Relaxed structures: amorphous Zr52Sr33La15 oxide

A learned potential made each cell by melting and quenching, and DFT then relaxed it at 0 K.

A cell of the glass, with its volume free (La6O62Sr13Zr20), relaxed in r2SCAN+rVV10:
101
Lattice="11.6709 0 0 0 11.6709 0 0 0 11.6709" pbc="T T T"
Zr 5.455 4.619 0.182
La 4.909 8.786 0.228
O 0.972 10.043 0.202
O 10.337 0.16 0.396
O 4.065 10.831 0.415
Sr 8.241 7.069 0.522
O 10.958 7.771 0.655
Zr 10.582 9.74 0.676
La 1.716 7.716 0.798
O 8.566 9.582 0.822
Zr 11.486 4.236 1.196
O 9.799 5.243 1.311
Zr 2.297 11.224 1.26
O 4.233 3.49 1.468
O 1.652 3.242 1.844
O 6.48 5.451 1.76
O 10.45 2.698 2.046
O 3.89 7.034 2.016
Sr 8.199 3.692 2.096
O 0.85 5.842 2.077
Zr 10.251 0.727 2.279
O 0.641 0.415 2.525
O 2.309 9.578 2.504
O 8.229 0.415 2.636
O 6.025 9.405 2.578
O 10.342 10.201 2.723
O 3.285 0.63 2.801
Zr 8.031 9.835 2.8
La 2.834 5.116 3.026
O 8.263 7.837 3.065
La 5.086 2.064 3.225
Sr 10.403 6.751 3.18
La 6 7.099 3.236
Zr 1.683 1.877 3.526
Sr 4.161 10.303 4.051
O 7.15 2.683 4.18
O 3.294 3.053 4.151
O 0.552 3.393 4.323
Sr 0.569 10.179 4.333
O 9.233 4.842 4.399
O 5.81 0.317 4.717
Zr 7.813 0.793 4.691
O 10.016 1.408 4.721
O 8.139 10.361 4.79
O 11.56 7.841 5.065
Zr 10.425 3.574 5.224
O 5.531 6.178 5.188
O 1.668 0.816 5.259
O 2.396 5.932 5.377
Sr 7.095 4.436 6.042
Sr 2.076 3.469 6.283
Sr 9.477 8.91 6.422
O 3.185 10.351 6.44
O 11.122 10.697 6.436
O 4.45 4.163 6.523
O 11.601 4.857 6.52
Zr 4.059 6.243 6.548
Zr 0.652 6.723 6.473
O 8.071 0.842 6.713
Zr 10.422 0.78 6.858
O 9.669 2.908 6.975
O 4.7 8.149 7.027
Sr 6.155 10.86 7.126
Zr 2.238 0.336 7.173
O 0.524 1.52 7.698
O 2.275 7.232 7.721
O 3.637 1.653 7.813
O 11.02 7.453 7.889
O 7.639 5.825 7.953
O 7.777 9.317 7.99
Zr 3.266 9.158 8.284
O 6.583 3.369 8.382
Zr 4.494 3.538 8.425
Zr 8.077 1.838 8.56
O 4.507 5.729 8.57
O 2.343 4.241 8.651
La 6.399 7.673 8.732
O 9.732 0.561 8.767
Sr 11.317 3.777 8.82
O 2.073 10.793 8.799
O 4.855 9.966 9.055
O 6.753 0.6 9.285
O 9.102 3.256 9.63
Zr 2.676 6.045 9.615
Zr 7.818 4.8 9.662
Zr 10.778 7.512 9.872
Sr 0.185 0.087 10.055
Sr 4.391 0.482 10.108
Sr 8.18 10.484 10.132
O 9.294 6.232 10.151
O 3.286 7.994 10.201
O 10.416 9.457 10.22
O 0.826 6.608 10.305
O 4.348 3.063 10.453
O 6.353 5.972 10.59
O 6.758 8.62 10.844
O 0.635 3.701 11.113
O 2.226 1.167 11.43
O 3.191 5.285 11.41
O 7.045 3.582 11.462
Zr 2.583 3.14 11.654

A cell of the glass, with its volume free (La6O62Sr13Zr20), relaxed in r2SCAN+rVV10:
101
Lattice="11.3953 0 0 0 11.3953 0 0 0 11.3953" pbc="T T T"
Zr 8 0.117 0.13
O 5.528 3.3 0.087
La 11.335 1.818 0.212
O 1.064 10.187 0.216
O 9.495 5.715 0.438
Zr 5.148 8.911 0.42
Sr 8.934 8.019 0.514
O 10.02 11.063 0.501
O 3.192 8.278 0.581
Zr 8.659 3.888 0.717
O 1.936 3.588 0.75
O 5.654 6.89 0.755
Zr 1.062 8.132 0.932
O 7.129 9.6 0.857
Zr 2.857 10.949 0.887
La 3.458 5.804 1.04
O 3.8 1.436 1.442
O 10.195 3.212 1.84
O 7.624 0.55 2.066
O 4.795 10.215 2.069
O 7.442 4.003 2.201
O 1.785 6.647 2.291
O 10.797 8.1 2.277
O 1.133 1.092 2.435
Sr 5.825 2.253 2.51
Zr 2.423 2.6 2.564
Sr 11.228 5.326 2.564
O 1.87 9.76 2.599
La 10.952 10.542 2.615
O 4.105 4.327 2.804
Zr 6.846 10.167 2.902
Sr 6.295 5.986 3.101
O 8.849 9.631 3.717
Sr 8.964 2.982 4.01
O 1.57 3.773 3.987
O 6.615 8.412 3.951
O 3.674 2.044 4.102
O 8.485 5.959 4.117
O 9.925 0.711 4.22
Sr 1.665 7.925 4.259
Sr 3.553 10.9 4.33
Zr 9.46 7.636 4.497
O 6.156 11.152 4.492
O 11.122 6.541 4.721
Zr 3.533 4.181 4.814
Sr 0.617 1.629 5.141
O 4.107 8.535 5.095
O 6.93 3.382 5.186
O 10.955 9.379 5.193
O 5.006 5.601 5.308
Zr 9.423 10.743 5.547
O 2.474 5.669 5.773
Zr 5.962 9.292 5.797
O 10.57 3.283 5.929
O 1.894 11.194 6.129
Sr 5.73 1.603 6.272
La 7.328 5.262 6.351
Zr 3.924 7.022 6.417
O 8.858 7.554 6.406
O 3.749 3.094 6.507
La 0.145 5.174 6.575
O 10.648 0.187 6.816
O 7.774 10.078 6.787
O 4.881 10.646 6.79
O 2.069 8.166 6.894
Zr 0.811 9.753 6.933
O 5.943 7.63 7.022
O 9.171 4.755 7.815
Sr 9.697 2.173 8.099
Zr 8.599 8.724 8.149
O 10.476 9.143 8.118
O 7.274 1.664 8.181
Zr 3.84 4.124 8.215
O 1.715 3.733 8.335
O 5.898 4.294 8.345
O 3.868 6.23 8.342
Sr 2.076 1.013 8.453
O 0.061 5.964 8.863
O 1.329 10.143 8.851
Sr 5.807 10.751 8.96
O 4.344 2.213 9.129
O 8.29 7.143 9.434
Sr 2.755 8.299 9.425
O 11.101 0.818 9.567
Zr 9.585 5.513 9.587
Zr 6.675 2.667 9.774
La 6.048 6.261 9.769
O 8.598 10.092 9.8
O 5.508 8.47 9.854
Zr 1.206 4.775 10.039
Zr 10.935 10.209 10.009
O 7.807 4.446 10.207
O 10.811 3.849 10.343
O 3.382 4.501 10.272
O 6.312 0.816 10.713
O 10.994 8.304 10.844
O 4.015 10.413 10.771
O 2.222 1.132 10.872
O 8.566 2.078 10.975
O 1.597 6.484 11.038
Zr 3.711 2.557 11.056

A cell of the glass, with its volume free (La6O61Sr12Zr20), relaxed in r2SCAN+rVV10:
99
Lattice="11.4307 0 0 0 11.4307 0 0 0 11.4307" pbc="T T T"
O 0.533 10.537 0.108
Sr 3.57 5.987 0.472
O 8.645 8.386 0.48
O 11.367 1.913 0.73
O 3.1 8.96 0.704
O 0.505 7.461 0.946
O 6.371 9.497 0.869
La 6.688 1.057 1.128
O 5.234 2.981 1.071
O 5.799 6.72 1.201
Zr 0.928 3.688 1.429
Sr 7.081 4.589 1.441
O 8.876 2.58 1.452
O 9.023 11.124 1.458
Sr 2.325 11.134 1.805
Zr 7.971 9.476 2.139
O 4.487 0.653 2.245
Zr 10.142 1.216 2.324
O 2.309 2.495 2.414
O 4.061 4.865 2.508
Sr 4.794 8.437 2.546
O 1.387 5.227 2.634
Zr 0.442 7.096 2.836
Zr 4.349 2.827 2.875
O 9.963 5.997 2.96
O 0.481 0.484 3.245
O 11.135 3.058 3.308
O 6.685 10.654 3.256
O 10.646 8.704 3.411
O 6.19 2.049 3.498
O 2.318 7.478 3.549
O 7.695 8.01 3.55
Zr 5.078 0.1 4.14
O 9.218 0.813 4.107
Zr 3.153 5.531 4.121
O 3.802 9.965 4.17
Zr 1.397 2 4.338
O 8.189 3.726 4.344
Zr 10.036 4.537 4.352
O 3.407 1.497 4.625
O 4.588 6.94 4.627
Zr 9.371 7.627 4.567
O 4.603 4.059 4.819
Zr 7.712 1.802 4.955
Sr 10.971 10.565 5.03
O 1.933 3.933 5.123
O 11.376 6.287 5.105
Sr 6.466 5.514 5.211
Zr 3.143 8.427 5.413
O 8.814 5.945 5.592
O 6.042 0.836 5.811
O 1.436 9.353 6.041
O 0.815 1.156 6.05
O 9.451 8.887 6.059
O 10.639 3.985 6.293
O 2.486 6.528 6.284
Zr 1.044 5.136 6.53
La 3.987 2.787 6.718
O 8.437 1.825 6.798
O 4.212 8.97 6.956
Zr 9.223 5.406 7.587
O 7.108 5.534 7.634
Sr 11.303 8.179 7.646
Sr 7.273 8.437 7.636
La 2.404 10.833 7.638
La 10.546 1.89 7.66
O 3.882 1.017 8.137
O 2.313 4.248 8.059
O 11.393 5.661 8.234
Sr 6.728 0.835 8.295
O 5.687 3.093 8.347
O 9.185 7.135 8.432
Sr 3.765 7.018 8.536
O 0.305 11.39 8.693
O 9.132 3.948 8.988
O 7.869 10.207 8.967
O 2.515 9.172 9.282
Zr 6.728 4.506 9.393
O 0.338 2.725 9.497
O 5.696 8.057 9.642
Zr 1.159 4.668 9.713
O 11.068 8.602 9.905
O 9.66 1.171 10.068
O 4.969 5.074 10.104
O 1.887 6.537 10.153
La 4.205 2.49 10.332
La 9.511 10.225 10.425
Zr 0.728 0.85 10.47
Sr 4.553 10.122 10.481
O 5.704 0.774 10.596
O 2.642 0.762 10.824
Zr 9.524 2.966 10.847
O 7.453 3.122 10.799
O 7.742 5.854 10.817
Sr 10.055 6.672 10.878
Zr 1.409 8.676 10.924
Zr 6.792 7.608 11.215
O 2.266 3.93 11.327
O 11.024 4.489 11.369

A cell of the glass, with its volume free (La6O62Sr13Zr20), relaxed in r2SCAN+rVV10:
101
Lattice="11.462 0 0 0 11.462 0 0 0 11.462" pbc="T T T"
O 5.791 2.353 0.033
O 6.034 10.481 0.247
O 3.092 2.347 0.321
Sr 2.834 11.047 0.293
O 10.206 9.889 0.548
O 11.161 2.339 0.785
Zr 10.825 0.287 0.878
Zr 1.525 3.307 1.114
La 4.772 4.672 1.074
O 8.904 5.792 1.115
Zr 6.155 0.754 1.244
La 9.003 3.351 1.342
O 8.212 0.917 1.36
O 4.362 6.971 1.395
O 2.453 4.983 1.517
O 7.305 7.743 1.532
Zr 10.882 6.375 1.657
O 1.193 11.288 1.949
O 4.435 0.009 2.115
O 11.242 4.503 2.106
La 5.386 8.981 2.133
O 6.839 4.697 2.312
O 0.87 7.574 2.269
O 10.512 0.356 2.989
Sr 10.643 9.266 3.047
O 6.286 1.925 3.069
O 1.439 2.538 3.107
Zr 7.788 6.424 3.053
O 9.719 6.939 3.338
O 6.772 10.416 3.366
O 9.338 3.048 3.496
Sr 2.693 6.494 3.461
Zr 0.984 0.589 3.803
O 4.356 4.568 3.782
La 8.441 0.704 3.886
Zr 11.285 3.721 4.042
Zr 6.064 3.695 4.073
O 6.504 7.703 4.085
La 4.838 0.266 4.348
O 3.905 9.271 4.258
O 1.195 5.004 4.745
O 0.641 10.149 4.737
O 9.118 9.967 4.838
O 7.279 5.137 4.868
O 2.596 0.382 5.172
Zr 7.339 9.265 5.211
O 0.141 2.065 5.283
O 5.277 2.492 5.524
Sr 2.922 3.297 5.527
Zr 2.437 9.592 5.558
O 10.175 4.455 5.69
O 6.569 11.137 5.813
O 2.432 7.574 6.008
Sr 0.025 6.686 6.13
Sr 5.032 7.083 6.117
O 8.593 7.399 6.089
O 9.038 1.222 6.171
Zr 8.446 5.295 6.535
Sr 10.399 10.625 6.759
Zr 10.307 2.628 6.851
La 6.842 1.544 7.144
O 6.629 8.735 7.099
O 3.463 9.78 7.324
O 3.59 4.883 7.42
O 0.846 9.258 7.535
O 8.495 3.46 7.564
O 6.821 5.899 7.743
O 9.815 6.175 7.866
O 11.139 1.248 8.12
O 0.052 3.88 8.241
Zr 8.221 7.83 8.184
Zr 2.453 8.099 8.23
Sr 1.958 0.103 8.368
O 9.326 9.408 8.529
O 2.585 2.47 8.613
O 4.289 7.214 8.619
O 5.532 3.227 8.743
O 1.207 6.398 8.727
Zr 2.089 4.407 8.765
Zr 5.171 5.298 8.838
Sr 5.36 9.884 8.989
O 6.909 0.529 9.06
Zr 10.695 5.484 9.623
O 3.943 0.351 9.726
Sr 7.646 2.796 9.911
O 7.003 8.268 9.91
Zr 4.193 2.244 10.007
Zr 11.198 2.216 9.984
O 9.171 6.931 10.034
Sr 11.202 8.9 10.027
O 2.283 8.975 10.051
O 3.63 4.694 10.18
O 9.742 3.909 10.375
O 0.748 0.466 10.645
O 9.612 1.163 10.586
O 0.976 4.005 10.594
Sr 8.202 10.578 10.552
O 6.331 5.332 10.655
O 11.438 6.647 11.188
Zr 7.565 6.83 11.21
Sr 2.421 6.856 11.377

A cell of the glass, with its volume free (La6O64Sr13Zr21), relaxed in r2SCAN+rVV10:
104
Lattice="11.6279 0 0 0 11.6279 0 0 0 11.6279" pbc="T T T"
La 3.185 11.244 0.281
O 5.621 0.174 0.401
O 7.729 9.483 0.45
O 10.505 2.786 0.629
O 2.79 2.324 0.728
O 10.008 7.576 0.946
O 0.457 4.977 1.029
O 6.925 6.719 0.973
Sr 5.032 8.224 1.338
O 11.196 10.067 1.422
Zr 7.289 11.287 1.45
La 5.139 2.439 1.452
O 1.259 0.358 1.737
O 7.434 1.774 1.736
Sr 10.429 0.752 1.794
O 8.699 4.406 2.074
Zr 10.72 4.075 2.229
O 2.958 9.63 2.291
Sr 0.937 6.927 2.366
O 6.17 4.189 2.546
Zr 2.12 2.011 2.635
O 3.816 0.698 2.772
Zr 7.222 5.826 2.808
O 5.965 10.1 2.768
Sr 9.648 8.952 2.891
Zr 1.105 10.312 2.989
O 0.388 2.871 3.146
O 3.416 3.531 3.083
O 8.624 11.178 3.05
Zr 7.597 2.934 3.553
O 5.572 6.834 3.586
O 9.441 2.122 3.674
O 0.226 8.705 3.685
Zr 4.246 10.647 3.78
O 10.824 5.424 3.897
O 8.362 7.209 3.918
O 5.838 2.142 4.132
O 11.335 11.506 4.132
O 2.2 6.685 4.515
O 7.769 4.631 4.684
O 4.367 8.799 4.848
O 2.234 10.678 4.753
Zr 9.438 0.535 4.929
O 2.306 1.896 4.872
Zr 4.177 2.82 4.941
La 6.828 8.841 4.854
Sr 1.209 4.363 4.965
Zr 4.079 6.711 4.994
Zr 9.422 5.962 5.404
O 5.44 11.16 5.42
O 3.916 4.741 5.519
Zr 0.95 0.475 5.799
O 8.389 10.473 5.752
O 7.837 1.469 5.981
Sr 0.946 8.413 5.952
O 10.816 1.516 6.17
O 10.473 7.369 6.278
O 7.63 6.859 6.563
O 9.693 4.414 6.755
O 0.064 10.591 6.913
Zr 6.865 11.536 6.853
O 4.563 2.58 6.955
Sr 3.933 9.918 6.996
O 4.347 7.146 7.053
O 1.038 3.601 7.201
Sr 7.348 3.668 7.229
O 2.345 0.383 7.33
O 6.321 9.277 7.314
Sr 9.551 9.084 7.737
Zr 10.877 3.053 7.756
Zr 6.256 7.26 7.877
Sr 3.305 4.782 7.955
O 1.986 9.18 8.186
O 5.332 0.191 8.328
Zr 3.718 1.477 8.461
O 8.143 11.055 8.469
O 5.909 5.353 8.676
Zr 1.026 10.913 8.833
O 11.377 1.169 8.917
O 8.741 2.299 8.945
Zr 9.461 0.483 9.51
O 3.308 3.054 9.575
O 10.977 3.836 9.594
O 1.821 5.79 9.705
O 10.729 10.399 9.655
O 2.458 0.493 9.843
O 6.84 7.718 9.804
O 9.968 7.929 10
Sr 6.313 10.264 10.038
La 2.711 7.952 10.069
La 11.234 5.839 10.506
Sr 0.952 2.349 10.665
Zr 6.189 5.632 10.693
O 1.394 9.979 10.709
O 8.345 5.534 10.754
O 4.27 9.405 10.968
La 8.43 3.132 11.337
O 6.056 3.753 11.256
O 4.416 6.408 11.296
Zr 11.258 9.127 11.313
O 8.753 0.453 11.38
Zr 8.42 7.606 11.365
Sr 2.903 4.634 11.551
O 0.949 7.624 11.613

A cell of the glass, with its volume free (La6O62Sr13Zr20), relaxed in r2SCAN+rVV10:
101
Lattice="11.6054 0 0 0 11.6054 0 0 0 11.6054" pbc="T T T"
Zr 9.286 6.843 0.133
Zr 1.165 11.021 0.123
Zr 2.009 2.868 0.191
O 9.62 2.887 0.305
O 3.116 11.075 0.308
O 9.19 0.137 0.413
O 7.083 2.141 0.36
O 7.37 7.243 0.77
O 2.724 4.811 0.95
O 3.878 2.461 1.101
O 6.14 4.968 1.112
Zr 7.879 3.619 1.334
O 1.466 7.524 1.322
Zr 0.842 5.682 1.491
O 7.825 9.767 1.585
O 10.423 6.422 1.663
La 10.704 1.374 1.815
O 0.274 10.843 1.869
Zr 4.412 4.214 2.142
La 7.12 0.252 2.161
O 1.41 2.223 2.199
Sr 10.178 9.194 2.342
La 3.322 0.507 2.609
Zr 6.875 6.591 2.648
O 8.615 2.281 2.819
O 5.946 3.021 2.849
O 7.912 4.93 3.131
O 4.997 6.209 3.172
O 0.545 4.918 3.301
O 5.226 11.255 3.265
La 2.334 8.125 3.726
O 9.265 11.181 3.718
O 3.246 4.049 3.776
O 8.175 7.623 3.791
O 2.529 10.307 3.927
Zr 1.374 3.155 4.016
O 11.253 1.8 4.267
Sr 10.017 5.729 4.272
O 0.045 8.123 4.342
Zr 7.135 3.291 4.489
Zr 9.283 1.3 4.798
O 2.577 1.583 4.883
O 7.187 1.332 5.059
Sr 0.709 11.302 5.176
La 8.443 9.367 5.325
O 9.011 3.401 5.351
O 4.041 8.274 5.446
Sr 4.31 5.584 5.459
Sr 4.569 10.66 5.482
O 6.135 4.164 5.922
O 1.938 6.785 5.939
O 0.998 3.642 5.979
O 10.554 9.751 6.149
Zr 0.167 8.172 6.41
O 9.485 0.649 6.64
O 10.922 6.189 6.639
O 6.646 9.787 6.739
Zr 2.719 2.215 6.83
O 8.202 7.604 6.99
O 1.751 9.429 6.951
Sr 10.661 2.787 7.222
Zr 1.269 5.242 7.253
Zr 3.316 7.991 7.311
O 1.218 1.034 7.392
O 4.189 0.972 7.352
O 3.097 4.225 7.373
Sr 7.1 0.461 7.5
O 5.05 6.791 7.627
La 6.947 4.258 8.111
Zr 6.458 8.198 8.087
Zr 9.521 6.622 8.205
O 10.797 8.225 8.3
O 9.267 4.572 8.398
Sr 10.661 10.862 8.395
O 2.042 6.813 8.531
O 4.333 9.316 8.474
Sr 2.664 11.129 8.649
O 0.344 4.371 8.785
O 7.17 2.16 9.128
O 7.499 6.478 9.195
O 10.116 2.202 9.481
O 8.575 11.263 9.489
Sr 3.345 5.141 9.772
O 6.881 8.896 9.913
O 5.592 4.401 9.965
O 0.877 10.159 9.985
O 2.881 2.673 10.083
O 10.391 6.27 10.139
Zr 10.385 4.082 10.242
Sr 0.617 7.842 10.229
Zr 8.555 1.446 10.524
Sr 5.143 1.876 10.601
Zr 6.311 6.032 10.896
O 4.643 6.983 10.867
Sr 4.768 9.38 11.064
Zr 8.059 10.049 11.206
O 8.449 4.957 11.329
O 0.681 1.28 11.438
O 9.807 8.747 11.382
O 6.367 11.237 11.398
O 0.392 4.334 11.583
